Relaxed point defects in Ge2As2O7 (P-1)

Each is one defect in a periodic cell, named by the atoms that it adds and removes. Nearby atoms may have rearranged, and its site needn't be the most stable one. Unless it was free, the lattice is the bulk crystal's, which may come from another functional.

O in place of one Ge atom (As16Ge15O57, charge -2), loosely relaxed in r2SCAN:
88
Lattice="-6.3435 -7.1526 -0.0249 -7.9881 7.7511 0.4423 1.7451 -0.1821 -13.2344" pbc="T T T"
O -6.388 -2.997 -12.198
O -7.29 4.198 -12.159
O -3.973 0.868 -11.955
Ge -6.823 -4.679 -11.835
Ge -2.945 -0.593 -11.821
O -11.226 1.056 -11.85
Ge -10.369 -0.488 -11.694
Ge -7.695 2.561 -11.615
O -5.526 -5.774 -11.312
O -3.99 -1.951 -11.251
As -3.772 -5.516 -11.058
O -6.319 1.619 -11.05
O -5.123 5.391 -11.082
As -5.773 -1.777 -11.048
As -6.903 5.506 -10.988
As -4.578 1.968 -10.716
O -8.949 -0.495 -10.627
O -1.721 -0.44 -10.52
O -1.655 2.596 -10.466
O -8.937 2.699 -10.331
O -5.891 -2.912 -9.569
O -6.919 4.397 -9.52
O -4.471 0.733 -9.388
O -11.639 1.017 -9.272
Ge -7.464 -3.625 -9.073
O -1.664 -2.716 -9.049
Ge -8.491 3.763 -8.959
As -1.59 -0.912 -8.828
O 0.216 -0.807 -8.823
As -8.848 -0.636 -8.819
O -7.092 -0.315 -8.769
O -8.705 -2.41 -8.697
Ge -5.662 0.478 -8.117
Ge -12.729 0.767 -7.899
O -7.519 -4.783 -7.729
O -8.507 2.659 -7.571
O -4.991 -5.443 -7.532
O -5.938 2.038 -7.34
O -4.83 -0.58 -6.969
O -11.8 -0.252 -6.775
As -6.355 -5.147 -6.364
As -5.348 -2.192 -6.377
As -7.297 2.48 -6.257
As -6.098 5.285 -6.319
O -0.507 0.362 -5.979
O -7.865 0.854 -5.771
O -6.806 -1.683 -5.474
O -4.771 4.985 -5.171
O -7.354 5.689 -5.158
O -4.247 -2.136 -4.995
Ge -6.871 -0.121 -4.637
O -5.435 0.867 -4.432
As -3.646 0.925 -4.085
O -3.554 2.733 -4.111
Ge -7.701 7.098 -4.107
O -12.808 1.281 -4.022
As -11.033 1.406 -3.995
O -1.325 -0.965 -3.822
O -10.997 3.173 -3.834
Ge -4.766 3.941 -3.741
Ge -4.065 -3.289 -3.639
O -6.362 3.283 -3.274
O -5.689 -3.856 -3.167
O -7.705 -0.309 -3.1
O -3.177 -2.339 -2.466
O -10.712 -2.12 -2.409
O -3.886 0.707 -2.353
O -6.991 6.37 -2.433
O -10.812 0.962 -2.255
O -7.734 -5.374 -2.037
As -6.03 -5.129 -1.87
As -9.353 5.713 -1.907
As -7.943 -1.583 -1.802
O -8.363 2.43 -1.79
As -6.568 2.5 -1.644
Ge -5.818 5.546 -1.448
Ge -9.45 1.175 -1.157
O -1.419 -0.745 -1.126
Ge -2.674 0.563 -1.04
O -5.476 -2.579 -0.826
O -6.397 -1.419 -0.826
O -8.633 -0.339 -0.72
O -6.468 4.034 -0.728
O -6.159 -3.801 -0.506
O -11.535 -0.721 -0.071
O -3.715 -0.595 -0.001
O -3.033 1.96 0.06
O -10.195 1.846 0.31

O in place of one Ge atom (As16Ge15O57, charge +1, atomic moments summing to 0.8 μB), loosely relaxed in r2SCAN:
88
Lattice="-6.3435 -7.1526 -0.0249 -7.9881 7.7511 0.4423 1.7451 -0.1821 -13.2344" pbc="T T T"
O -1.337 1.201 -13.101
O -8.532 1.633 -12.885
O -2.448 -1.986 -12.668
O -6.403 -3.335 -12.435
O -4.276 1.726 -12.183
O -7.093 4.007 -12.05
Ge -6.984 -4.942 -11.889
O -11.367 1.003 -11.851
O -3.386 -1.377 -11.776
Ge -10.313 -0.374 -11.577
Ge -7.83 2.426 -11.517
O 0.215 -1.394 -11.294
As -5.937 -2.103 -11.228
O -5.652 -5.827 -11.095
As -3.871 -5.503 -11.081
O -4.117 -2.436 -11.075
As -5.092 0.756 -11.142
As -6.668 5.085 -10.796
O -5.035 5.466 -10.846
O -1.911 2.502 -10.661
O -6.59 1.575 -10.609
O -8.949 -0.214 -10.476
O -9.068 2.835 -10.314
As -0.919 -0.851 -9.904
O -6.158 -3.067 -9.742
O -4.475 0.662 -9.462
O -1.519 -2.445 -9.362
Ge -7.786 -3.688 -9.28
O -6.863 4.267 -9.301
O -11.547 1.142 -9.234
O -8.92 -2.393 -8.901
Ge -8.585 3.805 -8.902
O 0.357 -0.784 -8.676
As -8.802 -0.623 -8.709
O -7.009 -0.547 -8.689
Ge -5.684 0.51 -8.156
O -7.722 -4.805 -7.923
Ge -12.641 0.93 -7.867
O -5.087 -5.248 -7.652
O -6.112 2.104 -7.541
O -8.685 2.882 -7.427
O -4.847 -0.32 -6.825
As -6.519 -4.902 -6.609
O -11.806 -0.012 -6.612
As -5.259 -1.991 -6.33
As -7.305 2.551 -6.285
O -0.627 0.579 -6.19
As -6.046 5.466 -6.248
O -7.895 0.931 -5.845
O -6.743 -1.603 -5.404
O -4.769 5.14 -5.064
O -7.334 5.852 -5.065
O -4.169 -1.979 -4.907
Ge 0.216 -0.306 -4.898
Ge -6.985 -0.026 -4.634
O -5.599 0.981 -4.212
As -3.797 1.041 -4.176
O -12.79 1.367 -3.988
As -10.998 1.494 -3.965
O -3.674 2.819 -3.935
O -10.949 3.281 -3.789
Ge -4.116 -3.259 -3.677
O -1.027 -0.532 -3.659
Ge -4.853 4.089 -3.64
O -5.737 -3.877 -3.265
O -8.018 -0.214 -3.217
O -6.461 3.514 -3.145
O -3.715 0.586 -2.441
O -10.745 -1.992 -2.3
O -10.85 1.078 -2.216
O -3.654 -2.465 -2.142
O -7.633 -5.009 -1.952
As -5.857 -5.144 -1.949
As -7.959 -1.449 -1.884
As -8.776 6.007 -1.891
O -7.034 6.472 -1.773
O -8.36 2.533 -1.617
As -6.557 2.511 -1.588
O -6.238 -1.162 -1.394
Ge -2.336 0.822 -1.374
O -1.403 -0.654 -1.054
Ge -9.46 1.235 -1.147
Ge -5.734 5.458 -1.136
Ge -5.001 -2.343 -0.974
O -8.608 -0.256 -0.704
O -5.584 -3.973 -0.597
O -6.406 3.948 -0.529
O -11.349 -0.846 0.204

O in place of one Ge atom (As16Ge15O57, charge +3, atomic moments summing to 0.9 μB), loosely relaxed in r2SCAN:
88
Lattice="-6.3435 -7.1526 -0.0249 -7.9881 7.7511 0.4423 1.7451 -0.1821 -13.2344" pbc="T T T"
O -1.416 1.152 -13.089
O -2.613 -1.817 -12.913
O -8.343 1.478 -12.732
O -6.889 -3.238 -12.53
O -4.22 0.926 -12.371
O -7.219 4.182 -12.077
O -4.506 -2.545 -11.99
Ge -7.159 -4.91 -11.908
O -3.458 -1.664 -11.9
O -11.383 1.087 -11.838
Ge -10.336 -0.302 -11.575
Ge -7.761 2.557 -11.53
As -6.349 -1.981 -11.43
O 0.116 -1.203 -11.276
O -5.746 -5.641 -11.114
As -3.938 -5.449 -11.044
As -4.716 1.343 -10.897
O -5.111 5.531 -10.947
As -6.763 5.275 -10.816
O -6.27 1.963 -10.635
O -2.129 2.472 -10.644
O -8.995 -0.231 -10.431
O -8.93 2.749 -10.227
O -6.369 -2.978 -9.953
As -1.008 -0.813 -9.8
O -1.578 -2.466 -9.427
O -4.403 0.592 -9.409
Ge -7.888 -3.683 -9.281
O -11.698 1.109 -9.261
O -6.877 4.42 -9.33
Ge -8.543 3.848 -8.867
O -8.963 -2.375 -8.797
O -7.006 -0.47 -8.802
As -8.828 -0.593 -8.675
O 0.256 -0.76 -8.592
Ge -5.724 0.484 -8.069
O -7.722 -4.858 -7.99
Ge -12.705 0.935 -7.819
O -5.109 -5.226 -7.619
O -6.034 2.147 -7.612
O -8.599 2.985 -7.358
O -4.799 -0.378 -6.85
As -6.568 -4.908 -6.61
O -11.833 0.003 -6.59
As -5.24 -2.063 -6.337
As -7.199 2.569 -6.284
As -6.047 5.478 -6.192
O -0.623 0.576 -6.147
O -7.747 0.9 -5.968
O -6.678 -1.63 -5.369
O -4.09 -2.086 -4.977
O -4.769 5.18 -5.003
O -7.337 5.855 -5.012
Ge 0.232 -0.297 -4.848
Ge -6.921 -0.023 -4.665
O -5.547 0.994 -4.235
As -3.74 1.076 -4.174
O -12.762 1.364 -3.925
As -10.96 1.398 -3.898
O -3.649 2.851 -3.915
O -10.852 3.191 -3.864
Ge -3.964 -3.331 -3.723
O -0.955 -0.487 -3.554
Ge -4.838 4.107 -3.595
O -8.03 -0.155 -3.297
O -6.439 3.503 -3.066
O -5.569 -3.853 -3.042
O -3.658 0.609 -2.447
O -10.761 -1.972 -2.252
O -3.554 -2.456 -2.21
As -8.019 -1.494 -2.069
O -10.83 1.156 -2.107
As -5.76 -5.307 -1.85
As -8.798 5.966 -1.843
O -7.52 -5.04 -1.731
O -6.261 -1.297 -1.629
As -6.49 2.404 -1.608
O -7.058 6.321 -1.573
O -8.285 2.516 -1.463
Ge -5.08 -2.543 -1.28
Ge -2.317 0.792 -1.326
Ge -9.388 1.182 -1.1
O -1.421 -0.7 -0.99
Ge -5.707 5.337 -1.008
O -8.582 -0.366 -0.786
O -5.333 -4.133 -0.536
O -6.15 3.724 -0.409
O -11.327 -0.85 0.263

As in place of one O atom (As17Ge16O55, charge +1), loosely relaxed in r2SCAN:
88
Lattice="-6.3435 -7.1526 -0.0249 -7.9881 7.7511 0.4423 1.7451 -0.1821 -13.2344" pbc="T T T"
O -1.281 1.362 -13.035
O -6.352 -3.264 -12.336
O -7.241 4.243 -12.161
O -4.043 0.725 -12.055
Ge -6.881 -4.863 -11.769
O -11.264 1.072 -11.753
Ge -3.147 -0.776 -11.724
Ge -10.337 -0.425 -11.564
Ge -7.723 2.624 -11.608
O -4.237 -2.065 -11.159
O -5.562 -5.835 -11.093
As -6.022 -1.944 -11.145
O -6.386 1.572 -11.13
O -5.079 5.397 -11.071
As -6.86 5.546 -10.958
As -3.799 -5.507 -10.947
As -4.632 1.878 -10.817
O -1.752 -0.609 -10.648
O -8.936 -0.332 -10.495
O -1.843 2.505 -10.543
O -8.97 2.787 -10.343
O -6.137 -3.02 -9.666
O -4.492 0.621 -9.503
O -6.923 4.433 -9.506
Ge -7.736 -3.639 -9.17
O -11.624 1.046 -9.134
O -1.686 -2.701 -8.956
Ge -8.502 3.814 -8.958
As -1.662 -0.906 -8.885
O -8.907 -2.389 -8.755
O 0.143 -0.763 -8.811
As -8.832 -0.597 -8.719
O -7.04 -0.472 -8.694
Ge -5.633 0.454 -8.168
Ge -12.854 0.876 -7.882
O -7.759 -4.781 -7.809
O -5.164 -5.306 -7.573
O -8.475 2.698 -7.578
O -5.88 2.081 -7.519
O -4.826 -0.475 -6.873
O -12.087 -0.087 -6.557
As -6.565 -4.947 -6.506
As -5.375 -2.133 -6.457
As -7.189 2.47 -6.374
As -6.298 5.359 -6.312
O -0.69 0.509 -6.107
O -7.702 0.802 -5.961
O -4.003 -2.541 -5.399
O -4.995 4.996 -5.165
O -6.528 -1.701 -5.148
O -7.589 5.671 -5.098
Ge 0.059 -0.49 -4.849
Ge -6.886 -0.06 -4.627
As -11.083 0.662 -4.187
O -5.54 0.965 -4.13
As -3.742 1.081 -4.094
O -3.664 2.876 -3.955
Ge -3.984 -3.444 -3.853
O -12.791 0.994 -3.91
As -10.004 2.865 -3.806
Ge -4.922 4.07 -3.662
O -1.122 -0.666 -3.562
O -5.562 -4.14 -3.383
O -8.154 -0.189 -3.388
O -6.438 3.394 -3.031
O -3.734 -2.217 -2.564
O -10.47 1.548 -2.474
O -10.896 -1.859 -2.423
O -3.652 0.756 -2.343
As -8.05 -1.465 -2.088
O -7.484 -4.995 -1.89
As -5.699 -5.107 -1.845
O -6.32 -1.117 -1.821
As -8.929 5.93 -1.712
O -7.157 6.192 -1.659
As -6.372 2.344 -1.533
O -8.152 2.513 -1.355
Ge -4.949 -2.097 -1.266
Ge -2.265 0.917 -1.262
Ge -9.352 1.264 -1.013
Ge -5.736 5.342 -1.042
O -1.378 -0.588 -0.944
O -8.698 -0.345 -0.829
O -5.403 -3.727 -0.728
O -5.961 3.699 -0.415
O -4.159 -1.194 0.015
O -11.374 -0.712 0.111
O -10.292 1.918 0.321

As in place of one O atom (As17Ge16O55, charge +3), loosely relaxed in r2SCAN:
88
Lattice="-6.3435 -7.1526 -0.0249 -7.9881 7.7511 0.4423 1.7451 -0.1821 -13.2344" pbc="T T T"
O -2.373 -1.312 -13.093
O -6.259 -3.183 -12.339
O -7.304 4.273 -12.299
O -3.969 0.799 -12.034
Ge -6.824 -4.772 -11.778
O -11.294 1.067 -11.77
Ge -7.764 2.632 -11.753
Ge -3.13 -0.712 -11.606
Ge -10.367 -0.406 -11.456
O -6.406 1.566 -11.414
O -5.124 5.365 -11.198
O -5.567 -5.79 -11.05
O -4.217 -2.008 -11.069
As -5.999 -1.881 -11.098
As -6.905 5.51 -11.011
As -3.794 -5.491 -10.949
As -4.706 1.905 -10.843
O -1.873 2.626 -10.66
O -1.737 -0.561 -10.531
O -9.006 2.766 -10.488
O -8.972 -0.286 -10.399
O -6.157 -2.997 -9.659
O -6.921 4.319 -9.624
O -4.597 0.621 -9.55
Ge -7.78 -3.599 -9.224
O -11.609 1.014 -9.179
Ge -8.5 3.697 -9.053
O -1.651 -2.816 -8.986
As -1.618 -1.027 -8.814
O 0.199 -0.911 -8.787
O -8.94 -2.374 -8.718
As -8.829 -0.585 -8.62
O -7.036 -0.491 -8.621
Ge -5.602 0.409 -8.12
O -7.771 -4.808 -7.922
Ge -12.852 0.824 -7.949
O -8.402 2.481 -7.759
O -5.183 -5.388 -7.596
O -5.813 2.002 -7.362
O -4.708 -0.515 -6.872
As -6.608 -4.942 -6.606
O -12.004 -0.105 -6.63
As -5.111 -2.19 -6.381
As -7.255 2.381 -6.401
O -0.832 0.529 -6.181
As -6.071 5.385 -6.216
O -7.704 0.7 -5.942
O -7.638 5.652 -5.387
O -3.707 -2.491 -5.276
O -6.307 -1.765 -5.107
Ge -0.003 -0.532 -5.076
O -11.425 -1.586 -4.613
Ge -6.869 -0.168 -4.625
O -3.857 2.987 -4.325
As -3.846 1.159 -4.182
As -11.135 0.5 -4.124
O -12.845 0.79 -3.998
O -5.616 0.938 -4.01
Ge -3.674 -3.262 -3.674
O -1.107 -0.772 -3.706
Ge -4.862 4.137 -3.486
O -5.093 -4.272 -3.371
O -8.172 -0.411 -3.437
As -9.178 3.886 -3.123
O -6.432 3.396 -3.02
O -3.659 -1.988 -2.43
O -10.96 0.723 -2.373
O -3.63 1.128 -2.402
O -7.266 -5.02 -2.089
O -10.792 -2.171 -2.015
O -8.733 2.537 -1.982
As -7.983 -1.434 -1.941
As -5.479 -5.113 -1.798
O -6.261 -1.073 -1.774
As -8.863 6.05 -1.79
As -6.593 2.345 -1.59
O -7.139 6.156 -1.562
Ge -2.186 1.095 -1.379
Ge -9.73 1.114 -1.158
Ge -4.894 -2.015 -1.141
O -1.455 -0.556 -1.085
O -8.49 -0.06 -0.839
Ge -5.773 5.264 -0.815
O -5.308 -3.69 -0.728
O -6.349 3.61 -0.388
O -2.882 1.659 0.115
O -10.421 2.037 0.143
O -11.329 -0.762 0.238

As in place of one O atom (As17Ge16O55, charge -1), loosely relaxed in r2SCAN:
88
Lattice="-6.3435 -7.1526 -0.0249 -7.9881 7.7511 0.4423 1.7451 -0.1821 -13.2344" pbc="T T T"
O -2.37 -1.445 -13.114
O -8.477 1.638 -12.873
O -6.338 -3.238 -12.289
O -7.179 4.2 -12.163
O -4.046 0.716 -12.011
Ge -6.855 -4.865 -11.801
O -11.236 0.983 -11.848
Ge -3.144 -0.778 -11.687
Ge -10.294 -0.494 -11.565
Ge -7.692 2.584 -11.624
O -5.53 -5.876 -11.204
As -3.762 -5.579 -11.052
O -4.236 -2.04 -11.068
As -6.017 -1.925 -11.087
O -6.355 1.607 -10.997
O -5.056 5.37 -10.996
As -6.839 5.508 -10.962
As -4.596 1.919 -10.799
O -1.766 -0.554 -10.6
O -8.932 -0.288 -10.461
O -1.771 2.48 -10.518
O -8.977 2.81 -10.4
O -6.108 -2.997 -9.614
O -6.929 4.418 -9.495
O -4.457 0.755 -9.415
O -11.602 0.964 -9.252
Ge -7.694 -3.649 -9.138
O -1.699 -2.712 -8.99
Ge -8.519 3.792 -8.985
As -1.632 -0.92 -8.858
O 0.159 -0.802 -8.877
O -8.879 -2.385 -8.808
As -8.804 -0.592 -8.694
O -7.015 -0.417 -8.702
Ge -5.648 0.547 -8.122
Ge -12.798 0.797 -7.962
O -5.173 -5.351 -7.788
O -7.726 -4.694 -7.717
O -8.528 2.628 -7.654
O -5.95 2.136 -7.409
O -4.788 -0.367 -6.87
O -11.993 -0.149 -6.684
As -6.401 -4.969 -6.536
As -5.162 -2.033 -6.315
As -7.341 2.516 -6.323
As -6.259 5.35 -6.298
O -0.604 0.519 -6.132
O -7.813 0.847 -5.924
O -6.741 -1.662 -5.526
O -4.922 4.929 -5.214
O -7.458 5.749 -5.04
O -4.24 -1.838 -4.824
Ge 0.176 -0.405 -4.808
Ge -6.947 -0.115 -4.689
As -10.403 3.193 -4.746
O -5.582 0.882 -4.156
As -3.778 0.99 -4.134
As -10.975 0.975 -4.005
O -3.692 2.788 -3.968
O -12.812 1.198 -3.872
Ge -3.831 -3.331 -3.829
Ge -4.906 4.029 -3.694
O -1.07 -0.645 -3.573
O -8.093 -0.312 -3.363
O -5.473 -3.911 -3.249
O -6.48 3.408 -3.142
O -10.821 -2.006 -2.388
O -3.63 0.67 -2.375
O -3.486 -2.401 -2.295
O -10.849 1.115 -2.176
O -7.462 -4.975 -1.958
As -7.945 -1.48 -1.977
As -5.652 -5.069 -1.884
O -6.194 -1.166 -1.748
As -6.539 2.355 -1.651
As -8.846 5.955 -1.73
O -7.063 6.29 -1.65
O -8.311 2.518 -1.553
Ge -2.23 0.931 -1.326
Ge -4.857 -2.197 -1.187
Ge -9.452 1.22 -1.123
Ge -5.707 5.318 -1.075
O -1.332 -0.559 -0.957
O -8.53 -0.265 -0.795
O -5.415 -3.789 -0.609
O -6.148 3.694 -0.498
O -3.005 1.599 0.13
O -11.274 -0.932 0.2

As in place of one O atom (As17Ge16O55, charge -3), loosely relaxed in r2SCAN:
88
Lattice="-6.3435 -7.1526 -0.0249 -7.9881 7.7511 0.4423 1.7451 -0.1821 -13.2344" pbc="T T T"
O -2.305 -1.565 -13.043
O -8.519 1.621 -12.872
O -6.378 -3.265 -12.476
O -4.146 0.667 -12.059
O -7.239 4.137 -12.108
Ge -6.955 -4.882 -12.009
O -11.25 1.002 -11.865
Ge -3.207 -0.825 -11.739
Ge -7.764 2.526 -11.578
Ge -10.378 -0.5 -11.54
O -5.621 -5.888 -11.413
As -6.103 -2 -11.197
As -3.874 -5.561 -11.107
O -4.33 -2.069 -11.118
O -6.437 1.528 -10.964
O -5.15 5.369 -10.978
As -6.937 5.476 -10.943
As -4.667 1.83 -10.807
O -1.942 2.575 -10.834
O -1.947 -0.469 -10.544
O -9.016 -0.367 -10.418
O -9.013 2.714 -10.314
O -6.21 -3.138 -9.774
O -4.515 0.619 -9.471
O -6.998 4.396 -9.461
Ge -7.8 -3.817 -9.316
O -11.749 0.948 -9.333
O -1.793 -2.736 -9.098
O 0.071 -0.807 -8.998
Ge -8.583 3.767 -8.935
O -8.907 -2.522 -8.791
As -1.706 -0.924 -8.84
As -8.85 -0.74 -8.675
O -7.06 -0.583 -8.722
Ge -5.694 0.391 -8.176
O -1.499 2.034 -8.13
Ge -12.891 0.75 -7.988
O -5.248 -5.406 -7.793
O -6.032 2.013 -7.56
O -8.592 2.685 -7.527
O -4.781 -0.473 -6.94
O -11.985 -0.276 -6.861
As -6.646 -5.096 -6.643
As -6.221 5.215 -6.397
As -7.285 2.403 -6.334
As -5.047 -2.117 -6.243
O -0.707 0.406 -6.197
O -7.738 0.704 -5.968
O -7.729 5.572 -5.612
O -6.597 -1.746 -5.379
O -5.068 5.155 -5.005
O -3.987 -1.743 -4.873
Ge -6.837 -0.145 -4.666
As -4.758 -5.271 -4.525
Ge -7.628 7.156 -4.48
O -5.467 0.938 -4.37
As -3.671 1.051 -4.28
O -3.669 2.863 -4.123
As -10.364 2.068 -4.019
Ge -3.792 -3.218 -3.754
O -1.066 -0.918 -3.712
O -10.079 3.776 -3.576
Ge -4.887 4.051 -3.649
O -7.807 -0.206 -3.206
O -6.405 3.338 -3.038
O -5.774 -3.304 -2.586
O -3.622 0.68 -2.535
O -10.55 1.257 -2.365
O -10.736 -2.077 -2.295
O -3.472 -2.333 -2.203
As -7.852 -1.479 -1.856
O -7.605 -4.917 -1.793
As -5.777 -4.926 -1.758
As -8.84 5.859 -1.815
O -7.024 6.211 -1.651
As -6.367 2.296 -1.529
Ge -2.283 0.839 -1.383
O -8.118 2.462 -1.29
O -6.262 -1.112 -1.162
Ge -4.917 -2.329 -1.111
O -1.305 -0.585 -1.053
Ge -9.378 1.226 -1.075
Ge -5.673 5.285 -1.035
O -8.669 -0.352 -0.731
O -5.979 3.643 -0.396
O -5.297 -3.897 -0.265
O -3.164 1.463 0.04
O -11.31 -0.92 0.25

As in place of one O atom (As17Ge16O55, charge +2, atomic moments summing to 0.5 μB), loosely relaxed in r2SCAN:
88
Lattice="-6.3435 -7.1526 -0.0249 -7.9881 7.7511 0.4423 1.7451 -0.1821 -13.2344" pbc="T T T"
O -1.255 1.424 -13.039
O -8.553 1.757 -12.88
O -6.348 -3.227 -12.32
O -7.242 4.263 -12.166
O -4.005 0.768 -12.045
O -11.271 1.108 -11.786
Ge -6.873 -4.824 -11.743
Ge -3.147 -0.756 -11.714
Ge -10.323 -0.369 -11.569
Ge -7.704 2.643 -11.589
O -6.353 1.594 -11.154
O -5.061 5.417 -11.165
O -5.552 -5.796 -11.067
O -4.237 -2.038 -11.142
As -6.022 -1.909 -11.119
As -3.783 -5.453 -10.984
As -6.841 5.564 -10.974
As -4.608 1.903 -10.795
O -1.734 -0.61 -10.656
O -8.923 -0.304 -10.504
O -1.83 2.52 -10.508
O -8.948 2.792 -10.322
O -6.132 -2.995 -9.65
O -4.473 0.629 -9.499
O -6.887 4.443 -9.518
O -11.587 1.105 -9.17
Ge -7.729 -3.607 -9.142
Ge -8.466 3.822 -8.95
O -1.651 -2.695 -8.947
As -1.648 -0.905 -8.895
O 0.166 -0.771 -8.806
O -8.897 -2.346 -8.742
As -8.812 -0.556 -8.72
O -7.019 -0.444 -8.691
Ge -4.858 -6.823 -8.397
Ge -5.595 0.447 -8.152
O -7.745 -4.715 -7.75
O -5.155 -5.283 -7.601
O -8.424 2.712 -7.563
O -5.836 2.063 -7.467
O -4.785 -0.475 -6.852
O -12.097 -0.086 -6.653
As -6.511 -4.901 -6.49
As -6.375 5.414 -6.467
As -5.297 -2.149 -6.449
As -7.163 2.446 -6.348
O -0.667 0.569 -6.049
O -7.689 0.775 -5.954
O -3.925 -2.564 -5.395
O -7.767 5.655 -5.379
O -6.45 -1.728 -5.128
O -5.172 5.259 -5.024
Ge -0.031 -0.598 -4.903
Ge -6.891 -0.107 -4.621
O -5.582 0.962 -4.082
As -3.792 1.097 -4.102
O -3.762 2.946 -4.087
As -11.11 -0.09 -3.995
Ge -3.882 -3.45 -3.841
O -12.729 0.485 -3.836
As -9.958 2.802 -3.674
Ge -5.046 4.046 -3.702
O -1.187 -0.806 -3.61
O -5.409 -4.292 -3.431
O -8.182 -0.287 -3.408
O -6.529 3.418 -3.023
O -3.76 -2.178 -2.578
O -11.112 -1.627 -2.593
O -10.473 1.477 -2.436
O -3.674 0.911 -2.347
O -7.426 -5.02 -1.96
As -8.052 -1.482 -2.033
As -5.639 -5.165 -1.852
O -6.329 -1.15 -1.823
As -9.049 5.886 -1.672
As -6.377 2.343 -1.515
O -7.287 6.197 -1.524
Ge -4.947 -2.112 -1.251
Ge -2.267 0.983 -1.272
O -8.136 2.537 -1.282
O -1.505 -0.589 -0.978
Ge -9.365 1.281 -0.975
Ge -5.821 5.426 -0.993
O -5.363 -3.764 -0.759
O -8.672 -0.317 -0.809
O -5.797 3.732 -0.507
O -4.182 -1.176 0.014
O -11.354 -0.635 0.077

As in place of one O atom (As17Ge16O55, charge -2, atomic moments summing to 0.6 μB), loosely relaxed in r2SCAN:
88
Lattice="-6.3435 -7.1526 -0.0249 -7.9881 7.7511 0.4423 1.7451 -0.1821 -13.2344" pbc="T T T"
O -1.395 1.312 -13.09
O -8.506 1.59 -12.876
O -6.487 -3.312 -12.327
O -4.129 0.6 -12.076
O -7.26 4.131 -12.126
O -11.3 0.999 -11.874
Ge -6.975 -4.942 -11.821
Ge -3.234 -0.916 -11.785
Ge -10.372 -0.49 -11.621
Ge -7.747 2.51 -11.584
O -5.618 -5.938 -11.279
O -4.357 -2.137 -11.125
As -6.136 -1.995 -11.14
O -5.118 5.347 -11.08
As -3.87 -5.617 -11.047
O -6.406 1.511 -11.01
As -6.903 5.46 -10.965
As -4.638 1.794 -10.84
O -1.882 -0.675 -10.66
O -9.018 -0.259 -10.51
O -1.873 2.369 -10.518
O -8.981 2.693 -10.304
O -6.246 -3.059 -9.658
O -4.499 0.607 -9.48
O -6.953 4.37 -9.484
O -11.751 0.868 -9.294
Ge -7.835 -3.706 -9.17
O -1.816 -2.827 -9.052
O -8.998 -2.389 -8.965
As -1.764 -1.032 -8.919
O 0.022 -0.974 -8.904
Ge -8.531 3.748 -8.934
As -8.876 -0.619 -8.761
O -7.077 -0.487 -8.767
Ge -5.696 0.45 -8.183
O -5.616 -5.449 -8.107
Ge -12.98 0.706 -8.025
O -1.683 2.511 -7.666
O -5.966 2.097 -7.588
O -8.536 2.71 -7.497
O -4.837 -0.408 -6.893
O -12.131 -0.166 -6.735
As -6.592 -4.999 -6.628
As -5.108 -2.12 -6.381
As -7.209 2.417 -6.334
O -7.637 0.697 -6.058
As -6.52 5.443 -6.107
O -0.755 0.582 -6.021
O -6.621 -1.799 -5.44
O -5.041 4.939 -5.223
O -4.037 -1.977 -4.994
As -11.951 2.376 -4.94
O -7.467 6.007 -4.771
Ge -6.859 -0.204 -4.714
Ge 0.252 -0.047 -4.508
O -5.524 0.825 -4.18
As -3.721 0.997 -4.142
O -3.703 2.809 -4.046
Ge -3.8 -3.416 -3.863
As -9.787 2.219 -3.918
Ge -4.928 4.036 -3.713
O -1.192 -0.617 -3.44
O -8.026 -0.348 -3.397
O -9.964 3.909 -3.417
O -5.538 -3.722 -2.96
O -6.43 3.336 -3.048
O -3.525 -2.362 -2.372
O -10.834 -1.968 -2.437
O -3.64 0.73 -2.38
O -10.431 1.359 -2.415
As -7.98 -1.565 -2.035
As -5.686 -5.11 -1.809
O -7.483 -5.009 -1.744
As -8.931 5.924 -1.711
O -6.281 -1.256 -1.621
O -7.102 6.257 -1.616
As -6.326 2.301 -1.533
Ge -4.923 -2.367 -1.283
Ge -2.265 0.835 -1.27
O -8.07 2.427 -1.23
Ge -9.336 1.187 -1.052
Ge -5.711 5.32 -1.106
O -1.394 -0.636 -0.832
O -8.617 -0.412 -0.816
O -5.34 -3.933 -0.472
O -5.928 3.678 -0.44
O -4.184 -1.41 0.054
O -11.31 -0.857 0.144
